Relaxed structures from a DFT study of these cases:
- bulk wurtzite Al0.75Sc0.25N; ordered alloy with zigzag chains of the rarer cation, stress-free
- bulk fcc Cu; stress-free
- a shorted capacitor of wurtzite Al0.75Sc0.25N (0001) between Cu(111) electrodes; 8 cation planes thick, ordered alloy with zigzag chains of the rarer cation, fcc Cu strained to fit the film, abrupt single-domain model

They can include metastable forms, forms that only their symmetry keeps from distorting, and reference structures, such as a clean host or a free molecule. Many lattices were held, and may come from another functional. Learned potentials proposed many of the starting structures, and made any amorphous part.

A periodic stack of film and electrode (24 Al, 35 Cu, 32 N and 8 Sc atoms), relaxed in r2SCAN+rVV10 with its third lattice vector free:
99
Lattice="6.4267 0 0 -3.2458 5.5843 0 0.1964 3.3985 30.9234" pbc="T T T"
N 4.823 2.785 1.886
N 1.62 2.937 1.868
N 0.121 5.505 1.862
N 3.119 5.529 2.106
Sc 1.683 0.959 2.424
Al 4.811 0.935 2.506
Al 0.018 3.726 2.466
Al 3.213 3.69 2.511
N 4.713 0.998 4.38
N 3.218 3.573 4.383
N -0.008 3.711 4.387
N 1.707 0.972 4.559
Sc 3.153 5.549 4.935
Al 1.61 2.806 4.994
Al 4.814 2.778 4.981
Al 0.006 5.564 4.994
N 4.836 2.789 6.895
N 1.61 2.923 6.874
N 0.109 5.506 6.873
N 3.126 5.532 7.067
Al 4.819 0.936 7.491
Sc 1.678 0.955 7.454
Al 0.015 3.724 7.476
Al 3.217 3.692 7.49
N 3.215 3.574 9.37
N -0.009 3.711 9.393
N 1.469 6.579 9.371
N -1.545 6.553 9.584
Sc 3.142 5.541 9.949
Al 1.609 2.813 9.994
Al 4.811 2.777 9.977
Al 0.012 5.561 9.995
N 4.836 2.791 11.899
N 1.612 2.934 11.871
N 0.118 5.503 11.872
N 3.12 5.53 12.074
Sc -1.564 6.543 12.417
Al 0.02 3.727 12.484
Al 3.215 3.693 12.498
Al 1.57 6.522 12.499
N 3.218 3.578 14.379
N 0 3.713 14.411
N 1.472 6.58 14.379
N -1.53 6.562 14.522
Sc 3.169 5.558 14.923
Al 1.623 2.795 15.001
Al 4.811 2.777 14.968
Al 0.001 5.577 14.996
N 4.83 2.786 16.896
N 1.618 2.889 16.897
N 0.08 5.521 16.89
N 3.122 5.534 17.028
Al 0.013 3.718 17.472
Al 3.221 3.706 17.52
Al 1.575 6.514 17.509
Sc -1.593 6.519 17.618
Cu 6.259 2.518 19.895
Cu 2.113 3.296 19.887
Cu 4.402 4.111 19.911
Cu 0.256 4.91 19.87
Cu 2.574 5.71 19.852
Cu 0.708 7.288 19.883
Cu -1.571 6.507 20.216
Cu 3.482 3.01 22.026
Cu -0.646 3.833 22.035
Cu 1.647 4.625 22.019
Cu 2.106 7.011 22.018
Cu 3.924 5.399 22.14
Cu -0.175 6.211 22.155
Cu -2.056 7.834 22.16
Cu 4.866 2.749 24.122
Cu 0.721 3.567 24.192
Cu 3.008 4.333 24.178
Cu -1.107 5.142 24.214
Cu 1.198 5.933 24.194
Cu 3.464 6.732 24.226
Cu -0.673 7.535 24.217
Cu 4.381 4.073 26.247
Cu 0.723 7.246 26.245
Cu 2.069 3.264 26.3
Cu 2.982 8.075 26.28
Cu 0.274 4.884 26.366
Cu 2.561 5.636 26.377
Cu -1.581 6.447 26.357
Cu 0.208 8.555 28.227
Cu 5.696 3.856 28.347
Cu 2.104 6.993 28.354
Cu -2.117 7.761 28.404
Cu 1.619 4.531 28.546
Cu 3.906 5.357 28.529
Cu -0.159 6.255 28.457
N 4.9 4.377 30.239
N 3.399 6.966 30.229
N 0.174 7.094 30.363
N 1.87 4.356 30.591
Al 1.79 6.191 30.909
Al 4.999 6.167 30.895
Sc 3.322 8.925 30.902
Al 0.18 8.95 30.901
